Relaxed surfaces of ReTi2W (Fm-3m)

Miller indices refer to the conventional cell with roughly a = 6.2 Å. A slab's termination, or an adsorbate's site, needn't be the most stable one. Unless it was free, the lattice is the bulk crystal's, which may come from another functional.

A (110) slab (7 Re, 14 Ti and 7 W atoms), relaxed in PBEsol:
28
Lattice="4.3982 0 0 0 6.22 0 0 0 27.9346" pbc="T T F"
Ti 2.199 1.553 7.415
W 0 3.11 7.395
Ti 2.199 4.667 7.415
Re 0 0 7.513
W 2.199 0 9.546
Re 2.199 3.11 9.546
Ti 0 1.569 9.584
Ti 0 4.651 9.584
Re 0 0 11.773
Ti 2.199 1.556 11.766
W 0 3.11 11.777
Ti 2.199 4.664 11.766
W 2.199 0 13.967
Ti 0 1.55 13.967
Re 2.199 3.11 13.967
Ti 0 4.67 13.967
Re 0 0 16.162
Ti 2.199 1.556 16.169
W 0 3.11 16.158
Ti 2.199 4.664 16.169
W 2.199 0 18.389
Ti 0 1.569 18.35
Re 2.199 3.11 18.389
Ti 0 4.651 18.35
Re 0 0 20.422
Ti 2.199 1.553 20.519
W 0 3.11 20.539
Ti 2.199 4.667 20.519

A (311) slab (14 Re, 28 Ti and 14 W atoms), relaxed in PBEsol with the first 22 atoms held:
56
Lattice="7.6179 0 0 2.5393 8.4219 0 0 0 27.8678" pbc="T T F"
W 6.348 0.383 11.59
W 7.618 4.594 11.59
Ti 3.809 1.148 12.059
Ti 5.079 5.359 12.059
Re 1.27 1.914 12.527
Re 2.539 6.125 12.527
Ti 6.348 2.68 12.996
Ti 7.618 6.891 12.996
W 3.809 3.445 13.465
W 5.079 7.656 13.465
Ti 0 0 13.934
Ti 1.27 4.211 13.934
Re 5.079 0.766 14.403
Re 6.348 4.977 14.403
Ti 2.539 1.531 14.872
Ti 3.809 5.742 14.872
W 7.618 2.297 15.34
W 8.888 6.508 15.34
Ti 5.079 3.063 15.809
Ti 6.348 7.273 15.809
Re 2.539 3.828 16.278
Re 3.809 8.039 16.278
Ti 1.328 1.933 7.537
W 2.508 6.097 7.714
W 6.616 2.586 7.957
Ti 4.018 3.417 8.378
Ti 5.05 7.651 8.436
Re 0.04 0.001 8.783
Re 1.328 4.165 8.815
Ti 5.153 0.703 9.261
Ti 6.481 4.974 9.255
W 2.59 1.528 9.672
W 3.835 5.731 9.692
Ti 7.657 2.283 10.226
Ti 8.865 6.512 10.161
Re 5.134 3.059 10.617
Re 6.329 7.271 10.627
Ti 2.58 3.817 11.12
Ti 3.818 8.036 11.134
Ti 6.342 0.389 16.772
Ti 7.603 4.593 16.783
W 3.809 1.156 17.285
W 5.067 5.358 17.277
Ti 1.244 1.922 17.558
Ti 2.496 6.137 17.639
Re 6.379 2.671 18.205
Re 7.632 6.893 18.213
Ti 3.799 3.423 18.594
Ti 5.063 7.687 18.634
W 0.081 0.099 19.173
W 1.285 4.09 19.186
Ti 5.079 0.813 19.508
Ti 6.295 4.961 19.511
Re 2.175 1.659 19.724
Re 3.545 5.791 19.76
Ti 8.891 6.522 20.335

A (100) slab (10 Re, 20 Ti and 10 W atoms), relaxed in PBEsol with the first 16 atoms held:
40
Lattice="6.22 0 0 0 6.22 0 0 0 28.735" pbc="T T F"
W 0 0 12.035
Re 3.11 0 12.035
Re 0 3.11 12.035
W 3.11 3.11 12.035
Ti 1.555 1.555 13.59
Ti 4.665 1.555 13.59
Ti 1.555 4.665 13.59
Ti 4.665 4.665 13.59
Re 0 0 15.145
W 3.11 0 15.145
W 0 3.11 15.145
Re 3.11 3.11 15.145
Ti 1.555 1.555 16.7
Ti 4.665 1.555 16.7
Ti 1.555 4.665 16.7
Ti 4.665 4.665 16.7
Ti 1.557 1.555 7.492
Ti 4.667 1.555 7.492
Ti 1.557 4.664 7.492
Ti 4.667 4.666 7.492
Re 0 0 8.881
W 3.11 0 8.867
W 0 3.11 8.867
Re 3.11 3.11 8.881
Ti 1.554 1.554 10.472
Ti 4.664 1.556 10.472
Ti 1.554 4.665 10.472
Ti 4.664 4.665 10.472
Re 6.188 3.149 18.288
W 3.151 3.157 18.28
W 0.041 6.173 18.28
Re 3.078 6.181 18.288
Ti 4.664 1.484 19.684
Ti 1.554 1.626 19.684
Ti 1.563 4.635 19.902
Ti 4.673 4.695 19.902
Re 0.257 0.255 21.264
Re 3.367 2.855 21.264
W 2.866 0.273 21.37
W 5.976 2.837 21.37

A (111) slab (8 Re, 16 Ti and 8 W atoms), relaxed in PBEsol:
32
Lattice="4.3982 0 0 0 7.6179 0 0 0 29.1045" pbc="T T F"
W 0 2.688 7.853
Ti 2.199 1.129 8.318
Ti 0 5.329 8.296
Re 2.199 3.676 9.056
Re 0 0.143 9.217
Ti 2.199 6.312 9.994
Ti 0 2.559 10.261
W 0 5.116 10.875
W 2.199 1.238 10.978
Ti 2.199 3.837 11.841
Ti 0 7.591 11.886
Re 2.199 6.348 12.743
Re 0 2.543 12.803
Ti 0 5.096 13.635
Ti 2.199 1.259 13.665
W 2.199 3.814 14.529
W 0 7.613 14.575
Ti 0 2.55 15.439
Ti 2.199 6.331 15.469
Re 2.199 1.266 16.301
Re 0 5.078 16.362
Ti 2.199 3.835 17.218
Ti 0 7.59 17.264
W 0 2.571 18.127
W 2.199 6.311 18.229
Ti 2.199 1.25 18.843
Ti 0 5.115 19.11
Re 2.199 3.666 19.887
Re 0 0.133 20.048
Ti 0 2.68 20.787
Ti 2.199 6.098 20.808
W 2.199 1.121 21.251

A (210) slab (16 Re, 32 Ti and 16 W atoms), relaxed in PBEsol:
64
Lattice="6.22 0 0 0 13.9084 0 0 0 25.8667" pbc="T T F"
Ti 1.568 2.03 7.561
Ti 4.652 2.03 7.561
W 3.11 0.031 8.063
Re 0 0.074 8.155
W 0 7.475 8.337
Re 3.11 7.266 8.395
Ti 1.533 11.885 8.69
Ti 4.687 11.885 8.69
Ti 1.541 5.074 8.769
Ti 4.679 5.074 8.769
W 3.11 9.627 9.273
W 0 2.847 9.404
Re 3.11 2.823 9.429
Re 0 9.712 9.443
Ti 1.566 0.719 10.178
Ti 4.654 0.719 10.178
Ti 1.561 7.682 10.35
Ti 4.659 7.682 10.35
Re 0 5.6 10.82
W 3.11 5.565 10.821
W 0 12.524 10.77
Re 3.11 12.523 10.758
Ti 1.551 3.492 11.53
Ti 4.669 3.492 11.53
Ti 1.569 10.457 11.466
Ti 4.651 10.457 11.466
Re 0 1.4 12.256
W 3.11 1.399 12.265
W 0 8.392 12.365
Re 3.11 8.369 12.36
Ti 1.557 13.224 12.883
Ti 4.663 13.224 12.883
Ti 1.553 6.248 12.984
Ti 4.667 6.248 12.984
Re 0 11.103 13.506
W 3.11 11.08 13.502
W 0 4.165 13.602
Re 3.11 4.163 13.611
Ti 1.559 2.071 14.337
Ti 4.661 2.071 14.337
Ti 1.541 9.014 14.4
Ti 4.679 9.014 14.4
W 0 13.906 15.046
Re 3.11 13.871 15.047
Re 0 6.949 15.108
W 3.11 6.948 15.097
Ti 1.549 11.79 15.516
Ti 4.671 11.79 15.516
Ti 1.544 4.845 15.688
Ti 4.676 4.845 15.688
Re 0 2.741 16.438
Re 3.11 9.76 16.423
W 3.11 2.717 16.462
W 0 9.845 16.594
Ti 1.569 0.489 17.098
Ti 4.652 0.489 17.098
Ti 1.577 7.587 17.177
Ti 4.643 7.587 17.177
W 3.11 11.997 17.53
Re 0 12.205 17.472
Re 3.11 5.489 17.712
W 0 5.532 17.804
Ti 1.542 3.534 18.305
Ti 4.678 3.534 18.305

A (331) slab (16 Re, 32 Ti and 16 W atoms), relaxed in PBEsol:
64
Lattice="8.7964 0 0 2.1991 9.5857 0 0 0 26.1557" pbc="T T F"
W 4.408 2.836 7.789
Ti 6.701 1.344 7.881
Ti 2.1 1.36 7.876
Re 4.402 0.036 8.233
Re 2.201 9.374 8.295
Ti 4.463 8.017 8.487
Ti 8.742 7.998 8.488
W 2.175 6.482 8.779
W 6.617 6.493 8.777
Ti 8.783 4.972 9.08
Ti 4.408 5.108 9.216
Re 6.48 3.547 9.424
Re 2.32 3.56 9.412
Ti 8.791 2.065 9.838
Ti 4.403 1.958 10.04
W 2.168 0.485 10.241
W 6.631 0.481 10.253
Ti 2.193 8.538 10.62
Ti 6.607 8.55 10.602
Re 8.789 7.032 10.917
Re 4.407 7.054 10.953
Ti 2.184 5.545 11.277
Ti 6.613 5.535 11.297
W 8.794 4.035 11.561
W 4.401 4.036 11.68
Ti 2.178 2.529 12.005
Ti 6.618 2.525 12.043
Re 4.4 0.994 12.419
Re 8.793 1.018 12.355
Ti 4.388 9.08 12.72
Ti 8.805 9.086 12.746
W 2.192 7.556 13.087
W 6.604 7.579 13.069
Ti 8.788 6.049 13.41
Ti 4.409 6.055 13.436
Re 2.197 4.556 13.737
Re 6.601 4.531 13.801
Ti 8.776 3.024 14.112
Ti 4.419 3.021 14.151
W 2.196 1.514 14.475
W 6.6 1.514 14.595
Ti 4.413 0.005 14.879
Ti 8.781 0.014 14.858
Re 4.39 8.081 15.202
Re 8.804 8.103 15.239
Ti 6.604 6.597 15.536
Ti 2.189 6.586 15.554
W 4.429 5.065 15.915
W 8.763 5.069 15.903
Ti 2.194 3.592 16.115
Ti 6.603 3.484 16.318
Re 4.277 1.99 16.743
Re 8.914 2.003 16.732
Ti 2.19 0.442 16.939
Ti 6.611 0.578 17.075
W 2.179 8.643 17.379
W 6.621 8.653 17.377
Ti 4.334 7.118 17.669
Ti 8.851 7.137 17.668
Re 2.196 5.514 17.923
Re 6.595 5.761 17.86
Ti 4.497 4.189 18.28
Ti 8.693 4.206 18.275
W 2.189 2.713 18.367

A (211) slab (9 Re, 18 Ti and 9 W atoms), relaxed in PBEsol:
36
Lattice="4.3982 0 0 0 10.7734 0 0 0 24.8972" pbc="T T F"
Ti 2.199 3.025 7.419
Ti 2.199 8.263 7.432
W 2.199 5.67 7.545
Re 2.199 0.283 7.694
W 0 1.705 8.493
Re 0 7.12 8.573
Ti 0 4.501 8.667
Ti 0 9.845 8.663
Re 2.199 3.641 9.875
W 2.199 9.013 9.86
Ti 2.199 0.955 9.978
Ti 2.199 6.321 9.954
Re 0 0.02 11.189
Ti 0 2.709 11.166
W 0 5.405 11.19
Ti 0 8.101 11.184
W 2.199 1.796 12.449
Ti 2.199 4.482 12.448
Re 2.199 7.182 12.449
Ti 2.199 9.883 12.449
Ti 0 0.882 13.731
Re 0 3.572 13.709
Ti 0 6.263 13.713
W 0 8.96 13.707
Ti 2.199 2.636 14.919
Ti 2.199 8.044 14.943
W 2.199 5.351 15.037
Re 2.199 10.723 15.022
Ti 0 4.519 16.234
Ti 0 9.863 16.23
Re 0 7.244 16.324
W 0 1.886 16.404
Re 2.199 3.308 17.203
W 2.199 8.694 17.352
Ti 2.199 0.566 17.478
Ti 2.199 6.102 17.465

A (221) slab (10 Re, 20 Ti and 10 W atoms), relaxed in PBEsol:
40
Lattice="4.3982 0 0 0 13.1946 0 0 0 25.1067" pbc="T T F"
Ti 2.199 1.39 7.609
Re 0 13.081 8.106
W 2.199 6.531 8.269
Ti 0 4.916 8.384
Ti 2.199 11.693 8.431
W 0 10.155 8.907
Re 2.199 3.711 8.995
Ti 0 2.184 9.471
Ti 2.199 8.888 9.483
Re 0 7.305 9.653
W 2.199 0.719 9.982
Ti 0 12.421 10.504
Ti 2.199 5.849 10.6
W 0 4.392 10.989
Re 2.199 10.991 10.999
Ti 2.199 2.926 11.543
Ti 0 9.529 11.514
Re 0 1.46 12.03
W 2.199 8.093 12.008
Ti 0 6.622 12.544
Ti 2.199 13.17 12.563
Re 2.199 5.137 13.077
W 0 11.699 13.099
Ti 0 3.671 13.564
Ti 2.199 10.263 13.593
W 2.199 2.205 14.117
Re 0 8.801 14.108
Ti 0 0.748 14.507
Ti 2.199 7.371 14.603
W 0 5.879 15.125
Re 2.199 12.487 15.454
Ti 2.199 4.414 15.635
Ti 0 10.904 15.624
Re 0 2.887 16.112
W 2.199 9.637 16.2
Ti 2.199 1.682 16.722
Ti 0 8.098 16.676
W 0 0.067 16.838
Re 2.199 6.711 17
Ti 0 5.207 17.498

A (311) slab (28 Re, 56 Ti and 28 W atoms), relaxed in PBEsol:
112
Lattice="8.7964 0 0 0 14.5872 0 0 0 27.8678" pbc="T T F"
W 0.007 3.669 7.334
W 4.405 1.952 7.59
Ti 4.405 13.667 7.817
Ti 2.174 5.945 7.889
Ti 6.636 5.945 7.889
Ti 0.007 13.265 7.93
Re 2.312 3.38 8.37
Re 6.499 3.38 8.37
Re 0.007 10.864 8.456
Re 4.405 10.955 8.582
Ti 2.191 0.76 8.76
Ti 6.619 0.76 8.76
Ti 4.405 7.929 8.791
Ti 0.007 8.102 8.789
W 4.405 5.309 9.127
W 2.282 12.545 9.1
W 6.529 12.545 9.1
W 0.007 5.288 9.17
Ti 0.007 2.577 9.736
Ti 2.19 9.957 9.683
Ti 6.62 9.957 9.683
Ti 4.405 2.713 9.898
Re 4.405 0.085 10.091
Re 2.208 7.296 10.083
Re 6.602 7.296 10.083
Re 0.007 14.527 10.107
Ti 0.007 11.958 10.631
Ti 2.201 4.699 10.665
Ti 6.609 4.699 10.665
Ti 4.405 12.041 10.7
W 4.405 9.34 10.963
W 2.178 2.003 11.096
W 6.632 2.003 11.096
W 0.007 9.304 11.053
Ti 2.204 13.932 11.528
Ti 6.606 13.932 11.528
Ti 0.007 6.667 11.554
Ti 4.405 6.665 11.552
Re 0.007 3.992 12.038
Re 2.202 11.279 12.026
Re 6.608 11.279 12.026
Re 4.405 4.027 12.116
Ti 0.007 1.306 12.501
Ti 4.405 1.318 12.503
Ti 2.212 8.612 12.477
Ti 6.598 8.612 12.477
W 2.213 5.975 12.997
W 6.597 5.975 12.997
W 0.007 13.247 12.978
W 4.405 13.273 12.989
Ti 2.191 3.318 13.448
Ti 6.619 3.318 13.448
Ti 0.007 10.595 13.422
Ti 4.405 10.596 13.402
Re 2.194 0.661 13.905
Re 6.616 0.661 13.905
Re 0.007 7.955 13.905
Re 4.405 7.955 13.905
Ti 0.007 5.315 14.387
Ti 4.405 5.314 14.407
Ti 2.191 12.592 14.361
Ti 6.619 12.592 14.361
W 4.405 2.638 14.82
W 0.007 2.663 14.831
W 2.213 9.935 14.812
W 6.597 9.935 14.812
Ti 0.007 0.017 15.309
Ti 4.405 0.005 15.306
Ti 2.212 7.298 15.333
Ti 6.598 7.298 15.333
Re 4.405 11.883 15.694
Re 2.202 4.631 15.784
Re 6.608 4.631 15.784
Re 0.007 11.918 15.772
Ti 2.204 1.979 16.281
Ti 6.606 1.979 16.281
Ti 0.007 9.243 16.256
Ti 4.405 9.245 16.257
W 2.178 13.908 16.713
W 6.632 13.908 16.713
W 0.007 6.606 16.757
W 4.405 6.57 16.847
Ti 4.405 3.869 17.11
Ti 2.201 11.211 17.144
Ti 6.609 11.211 17.144
Ti 0.007 3.953 17.178
Re 4.405 1.238 17.718
Re 0.007 1.383 17.702
Re 2.208 8.614 17.727
Re 6.602 8.614 17.727
Ti 4.405 13.197 17.911
Ti 2.19 5.953 18.126
Ti 6.62 5.953 18.126
Ti 0.007 13.333 18.073
W 0.007 10.622 18.639
W 2.282 3.365 18.709
W 6.529 3.365 18.709
W 4.405 10.601 18.683
Ti 2.191 0.563 19.05
Ti 6.619 0.563 19.05
Ti 0.007 7.808 19.021
Ti 4.405 7.981 19.019
Re 4.405 4.955 19.227
Re 0.007 5.046 19.354
Re 2.312 12.53 19.439
Re 6.499 12.53 19.439
Ti 0.007 2.645 19.879
Ti 2.174 9.965 19.92
Ti 6.636 9.965 19.92
Ti 4.405 2.243 19.992
W 4.405 13.958 20.219
W 0.007 12.241 20.476
